Relaxed surfaces of CoGeTe (Pbca)

Miller indices refer to the conventional cell with roughly a = 6.2 Å, b = 6.2 Å, c = 11.1 Å. A slab's termination, or an adsorbate's site, needn't be the most stable one. Unless it was free, the lattice is the bulk crystal's, which may come from another functional.

A (010) slab with H added as an adsorbate (Co16Ge16HTe16), relaxed in RPBE with the first 24 atoms held:
49
Lattice="6.2523 0 0 0 11.2821 0 0 0 26.5526" pbc="T T F"
Ge 5.218 6.001 6.286
Ge 2.091 10.922 6.286
Te 2.537 7.617 7.031
Te 5.663 9.306 7.031
Te 0.159 2.176 7.291
Te 3.285 3.465 7.291
Co 0.175 7.003 8.016
Co 3.301 9.92 8.016
Co 2.34 1.183 8.125
Co 5.466 4.458 8.125
Ge 4.495 0.518 8.647
Ge 1.369 5.123 8.647
Ge 4.264 6.481 8.978
Ge 1.138 10.442 8.978
Co 0.122 1.241 9.769
Co 3.249 4.4 9.769
Te 0.891 7.666 10.435
Te 4.017 9.258 10.435
Te 2.457 2.049 10.524
Te 5.583 3.592 10.524
Co 3.274 6.891 11.159
Co 0.148 10.033 11.159
Ge 5.353 0.748 11.889
Ge 2.227 4.893 11.889
Ge 5.354 6.386 12.16
Ge 2.234 10.53 12.157
Co 3.27 1.251 12.887
Co 0.149 4.393 12.902
Te 2.458 7.682 13.525
Te 5.584 9.219 13.539
Te 0.891 2.031 13.622
Te 4.018 3.621 13.612
Co 0.124 6.873 14.28
Co 3.257 10.039 14.281
Ge 4.249 0.846 15.058
Ge 1.143 4.808 15.088
Ge 4.499 6.157 15.4
Ge 1.369 10.75 15.358
Co 2.347 6.816 15.924
Co 0.188 1.368 16.033
Co 3.309 4.278 16.036
Co 5.465 10.105 15.951
Te 0.169 7.797 16.768
Te 3.276 9.099 16.763
Te 2.572 1.965 16.989
Te 5.669 3.676 17.023
Ge 5.45 0.257 17.719
Ge 2.154 5.299 17.788
H 5.081 0.289 19.241

A (010) slab with H added as an adsorbate (Co16Ge16HTe16), relaxed in RPBE with the first 24 atoms held:
49
Lattice="6.2523 0 0 0 11.2821 0 0 0 26.5526" pbc="T T F"
Ge 5.218 6.001 6.286
Ge 2.091 10.922 6.286
Te 2.537 7.617 7.031
Te 5.663 9.306 7.031
Te 0.159 2.176 7.291
Te 3.285 3.465 7.291
Co 0.175 7.003 8.016
Co 3.301 9.92 8.016
Co 2.34 1.183 8.125
Co 5.466 4.458 8.125
Ge 4.495 0.518 8.647
Ge 1.369 5.123 8.647
Ge 4.264 6.481 8.978
Ge 1.138 10.442 8.978
Co 0.122 1.241 9.769
Co 3.249 4.4 9.769
Te 0.891 7.666 10.435
Te 4.017 9.258 10.435
Te 2.457 2.049 10.524
Te 5.583 3.592 10.524
Co 3.274 6.891 11.159
Co 0.148 10.033 11.159
Ge 5.353 0.748 11.889
Ge 2.227 4.893 11.889
Ge 5.356 6.388 12.167
Ge 2.231 10.538 12.156
Co 3.277 1.256 12.897
Co 0.153 4.394 12.927
Te 2.459 7.681 13.524
Te 5.583 9.227 13.505
Te 0.894 2.019 13.611
Te 4.011 3.623 13.655
Co 0.119 6.886 14.286
Co 3.249 10.026 14.263
Ge 4.268 0.816 15.069
Ge 1.143 4.813 15.101
Ge 4.494 6.191 15.43
Ge 1.368 10.739 15.366
Co 2.319 6.797 15.912
Co 5.462 10.1 15.898
Co 0.186 1.326 16.012
Co 3.355 4.273 16.133
Te 3.292 9.101 16.747
Te 0.152 7.863 16.75
Te 2.546 1.894 17.001
Te 5.736 3.592 16.999
H 3.451 4.429 17.654
Ge 5.299 0.296 17.78
Ge 1.957 5.471 17.841

A (010) slab with H added as an adsorbate (Co16Ge16HTe16), relaxed in RPBE with the first 24 atoms held:
49
Lattice="6.2523 0 0 0 11.2821 0 0 0 26.5526" pbc="T T F"
Ge 5.218 6.001 6.286
Ge 2.091 10.922 6.286
Te 2.537 7.617 7.031
Te 5.663 9.306 7.031
Te 0.159 2.176 7.291
Te 3.285 3.465 7.291
Co 0.175 7.003 8.016
Co 3.301 9.92 8.016
Co 2.34 1.183 8.125
Co 5.466 4.458 8.125
Ge 4.495 0.518 8.647
Ge 1.369 5.123 8.647
Ge 4.264 6.481 8.978
Ge 1.138 10.442 8.978
Co 0.122 1.241 9.769
Co 3.249 4.4 9.769
Te 0.891 7.666 10.435
Te 4.017 9.258 10.435
Te 2.457 2.049 10.524
Te 5.583 3.592 10.524
Co 3.274 6.891 11.159
Co 0.148 10.033 11.159
Ge 5.353 0.748 11.889
Ge 2.227 4.893 11.889
Ge 5.351 6.391 12.152
Ge 2.231 10.532 12.164
Co 3.273 1.242 12.896
Co 0.144 4.394 12.887
Te 2.448 7.696 13.508
Te 0.884 2.02 13.61
Te 4.013 3.603 13.599
Te 5.589 9.248 13.586
Co 0.114 6.867 14.264
Co 3.245 10.046 14.31
Ge 4.236 0.83 15.11
Ge 1.135 4.793 15.063
Ge 4.473 6.139 15.348
Ge 1.351 10.779 15.393
Co 2.332 6.801 15.89
Co 0.141 1.364 16.015
Co 3.29 4.268 16.011
Co 5.477 10.091 16.094
Te 3.234 9.053 16.741
Te 0.147 7.705 16.757
Te 2.498 1.997 17.017
Te 5.651 3.695 16.994
H 5.714 10.089 17.592
Ge 2.174 5.302 17.779
Ge 5.218 0.618 17.882

A (010) slab with S added as an adsorbate (Co16Ge16STe16), relaxed in RPBE with the first 24 atoms held:
49
Lattice="6.2523 0 0 0 11.2821 0 0 0 26.5526" pbc="T T F"
Ge 5.218 6.001 6.286
Ge 2.091 10.922 6.286
Te 2.537 7.617 7.031
Te 5.663 9.306 7.031
Te 0.159 2.176 7.291
Te 3.285 3.465 7.291
Co 0.175 7.003 8.016
Co 3.301 9.92 8.016
Co 2.34 1.183 8.125
Co 5.466 4.458 8.125
Ge 4.495 0.518 8.647
Ge 1.369 5.123 8.647
Ge 4.264 6.481 8.978
Ge 1.138 10.442 8.978
Co 0.122 1.241 9.769
Co 3.249 4.4 9.769
Te 0.891 7.666 10.435
Te 4.017 9.258 10.435
Te 2.457 2.049 10.524
Te 5.583 3.592 10.524
Co 3.274 6.891 11.159
Co 0.148 10.033 11.159
Ge 5.353 0.748 11.889
Ge 2.227 4.893 11.889
Ge 5.362 6.387 12.158
Ge 2.225 10.536 12.161
Co 3.271 1.248 12.892
Co 0.144 4.393 12.898
Te 2.467 7.699 13.528
Te 5.593 9.23 13.526
Te 0.89 2.027 13.616
Te 4.009 3.61 13.62
Co 0.146 6.879 14.275
Co 3.257 10.042 14.274
Ge 4.259 0.829 15.067
Ge 1.13 4.792 15.121
Ge 4.508 6.153 15.337
Ge 1.381 10.759 15.414
Co 2.36 6.827 15.913
Co 5.475 10.085 15.923
Co 0.17 1.354 16.02
Co 3.327 4.282 16.028
Te 0.171 7.795 16.749
Te 3.291 9.105 16.752
Te 2.528 1.982 17.007
Te 5.673 3.65 16.986
Ge 5.165 0.39 17.738
Ge 2.692 5.538 17.875
S 2.608 5.775 19.916

A (010) slab with S added as an adsorbate (Co16Ge16STe16), relaxed in RPBE with the first 24 atoms held:
49
Lattice="6.2523 0 0 0 11.2821 0 0 0 26.5526" pbc="T T F"
Ge 5.218 6.001 6.286
Ge 2.091 10.922 6.286
Te 2.537 7.617 7.031
Te 5.663 9.306 7.031
Te 0.159 2.176 7.291
Te 3.285 3.465 7.291
Co 0.175 7.003 8.016
Co 3.301 9.92 8.016
Co 2.34 1.183 8.125
Co 5.466 4.458 8.125
Ge 4.495 0.518 8.647
Ge 1.369 5.123 8.647
Ge 4.264 6.481 8.978
Ge 1.138 10.442 8.978
Co 0.122 1.241 9.769
Co 3.249 4.4 9.769
Te 0.891 7.666 10.435
Te 4.017 9.258 10.435
Te 2.457 2.049 10.524
Te 5.583 3.592 10.524
Co 3.274 6.891 11.159
Co 0.148 10.033 11.159
Ge 5.353 0.748 11.889
Ge 2.227 4.893 11.889
Ge 2.246 10.529 12.144
Ge 5.361 6.385 12.155
Co 3.27 1.246 12.899
Co 0.151 4.395 12.908
Te 2.471 7.673 13.528
Te 5.601 9.206 13.542
Te 0.882 2.036 13.633
Te 4.017 3.623 13.619
Co 0.132 6.869 14.279
Co 3.278 10.028 14.276
Ge 4.285 0.82 15.025
Ge 1.147 4.816 15.098
Ge 1.381 10.728 15.284
Ge 4.512 6.153 15.392
Co 2.349 6.787 15.929
Co 5.513 10.155 15.944
Co 0.165 1.312 16.036
Co 3.326 4.293 16.057
Te 3.319 9.072 16.73
Te 0.196 7.796 16.773
Te 2.534 1.968 16.879
Te 5.683 3.679 17.009
S 5.797 0.094 17.811
Ge 2.198 5.335 17.832
Ge 3.616 0.112 18.659
